Relaxed crystal structures

Zn3Si5N8 (P1), relaxed in r2SCAN:
{"group": "P1", "cell": {"a": 5.375, "b": 6.364, "c": 4.919, "alpha": 87.97, "beta": 89.06, "gamma": 87.07}, "sites": [["Si", "1a", 0.042, 0.627, 0.018], ["Zn", "1a", 0.8504, 0.3866, 0.4761], ["Zn", "1a", 0.5305, 0.8906, -0.0057], ["Zn", "1a", 0.3502, 0.1379, 0.4989], ["Si", "1a", -0.0085, 0.1287, -0.0026], ["Si", "1a", 0.8759, 0.8885, 0.5091], ["Si", "1a", 0.4895, 0.3674, -0.0083], ["Si", "1a", 0.3812, 0.6417, 0.4978], ["N", "1a", -0.0082, 0.1087, 0.3506], ["N", "1a", 0.9156, 0.8775, 0.8676], ["N", "1a", 0.4895, 0.4121, 0.3418], ["N", "1a", 0.3731, 0.6174, 0.8568], ["N", "1a", 0.0751, 0.6854, 0.3873], ["N", "1a", 0.7579, 0.2757, 0.8477], ["N", "1a", 0.5651, 0.8565, 0.4147], ["N", "1a", 0.2997, 0.1614, 0.9063]]}

ZnB12N2 (R-3m), relaxed in r2SCAN:
{"group": "R-3m", "cell": {"a": 5.511, "c": 12.899}, "sites": [["B", "18h", 0.1084, 0.8916, 0.8876], ["B", "18h", 0.1733, 0.8267, 0.0202], ["N", "6c", 0, 0, 0.3614], ["Zn", "3b", 0, 0, 0.5]]}

Zn5B12N2 (R-3m), relaxed in r2SCAN:
{"group": "R-3m", "cell": {"a": 5.556, "c": 20.715}, "sites": [["B", "18h", 0.1056, 0.8944, 0.934], ["B", "18h", 0.1765, 0.8235, 0.0132], ["N", "6c", 0, 0, 0.3575], ["Zn", "6c", 0, 0, 0.4479], ["Zn", "9d", 0.5, 0, 0.5]]}

ZnSi2N2 (Pbca), relaxed in r2SCAN:
{"group": "Pbca", "cell": {"a": 11.85, "b": 5.466, "c": 4.801}, "sites": [["Zn", "4a", 0, 0, 0], ["Si", "8c", 0.1878, 0.9036, 0.1423], ["N", "8c", 0.2212, 0.8796, 0.4946]]}

ZnSi2N2 (Pbca), relaxed in r2SCANh:
{"group": "Pbca", "cell": {"a": 11.864, "b": 5.455, "c": 4.793}, "sites": [["Zn", "4a", 0, 0, 0], ["Si", "8c", 0.1881, 0.9037, 0.1419], ["N", "8c", 0.2214, 0.8795, 0.4941]]}

ZnSi4N4 (P21/c), relaxed in r2SCAN:
{"group": "P2_1/c", "cell": {"a": 9.689, "b": 5.351, "c": 4.82, "beta": 97.24}, "sites": [["Zn", "2a", 0, 0, 0], ["Si", "4e", 0.2312, 0.9137, 0.9054], ["Si", "4e", 0.3858, 0.0836, 0.4407], ["N", "4e", 0.2679, 0.8775, 0.5624], ["N", "4e", 0.3506, 0.1258, 0.081]]}

Zn3Si8N10 (P21/m), relaxed in r2SCAN:
{"group": "P2_1/m", "cell": {"a": 5.357, "b": 21.007, "c": 4.784, "beta": 90.18}, "sites": [["Zn", "2a", 0, 0, 0], ["Zn", "2d", 0.5, 0, 0.5], ["Zn", "2e", 0.8904, 0.25, 0.1811], ["Si", "4f", 0.9083, 0.1045, 0.1741], ["Si", "4f", 0.5918, 0.1031, 0.6754], ["Si", "4f", 0.0926, 0.1761, 0.6698], ["Si", "4f", 0.4133, 0.1764, 0.1816], ["N", "4f", 0.8826, 0.121, 0.5305], ["N", "4f", 0.6125, 0.12, 1.032], ["N", "4f", 0.1071, 0.1663, 1.0362], ["N", "4f", 0.3762, 0.1546, 0.5284], ["N", "2e", 0.0087, 0.25, 0.5782], ["N", "2e", 0.5264, 0.25, 0.123]]}

ZnB4N4 (P-3m1), relaxed in r2SCAN:
{"group": "P-3m1", "cell": {"a": 2.501, "c": 17.506}, "sites": [["Zn", "1a", 0, 0, 0], ["N", "2c", 0, 0, 0.2033], ["B", "2d", "1/3", "2/3", 0.2032], ["B", "2c", 0, 0, 0.4005], ["N", "2d", "1/3", "2/3", 0.4006]]}

Zn2B9N9 (P-62m), no spin, relaxed in r2SCAN:
{"group": "P-62m", "cell": {"a": 4.331, "c": 13.595}, "sites": [["Zn", "2c", "1/3", "2/3", 0], ["N", "4h", "1/3", "2/3", 0.2465], ["N", "2e", 0, 0, 0.2476], ["B", "6i", 0.333, 0, 0.2466], ["B", "2d", "1/3", "2/3", 0.5], ["B", "1b", 0, 0, 0.5], ["N", "3g", 0.3333, 0, 0.5]]}

ZnB4N4 (P31m), no spin, relaxed in r2SCAN:
{"group": "P31m", "cell": {"a": 8.655, "c": 10.307}, "sites": [["Zn", "3c", 0.2003, 0, -0.0005], ["Zn", "3c", 0.6482, 0, 0], ["N", "1a", 0, 0, 0.335], ["N", "2b", "1/3", "2/3", 0.3334], ["N", "3c", 0.5, 0, 0.3343], ["N", "6d", 0.1667, 0.3334, 0.3346], ["B", "3c", 0.1668, 0, 0.3347], ["B", "3c", 0.6666, 0, 0.3343], ["B", "6d", 0.1667, 0.5001, 0.3337], ["B", "1a", 0, 0, 0.6686], ["B", "2b", "1/3", "2/3", 0.6693], ["B", "3c", 0.4998, 0, 0.6691], ["B", "6d", 0.1668, 0.3336, 0.6689], ["N", "3c", 0.1667, 0, 0.6688], ["N", "3c", 0.6666, 0, 0.6688], ["N", "6d", 0.1667, 0.5, 0.6689]]}

ZnB4N4 (P31m), relaxed in r2SCAN:
{"group": "P31m", "cell": {"a": 8.655, "c": 10.308}, "sites": [["Zn", "3c", 0.2003, 0, -0.0005], ["Zn", "3c", 0.6482, 0, 0], ["N", "1a", 0, 0, 0.335], ["N", "2b", "1/3", "2/3", 0.3334], ["N", "3c", 0.5, 0, 0.3343], ["N", "6d", 0.1667, 0.3334, 0.3346], ["B", "3c", 0.1668, 0, 0.3347], ["B", "3c", 0.6666, 0, 0.3343], ["B", "6d", 0.1667, 0.5001, 0.3337], ["B", "1a", 0, 0, 0.6686], ["B", "2b", "1/3", "2/3", 0.6693], ["B", "3c", 0.4998, 0, 0.6691], ["B", "6d", 0.1668, 0.3336, 0.6688], ["N", "3c", 0.1667, 0, 0.6688], ["N", "3c", 0.6666, 0, 0.6688], ["N", "6d", 0.1667, 0.5, 0.6689]]}
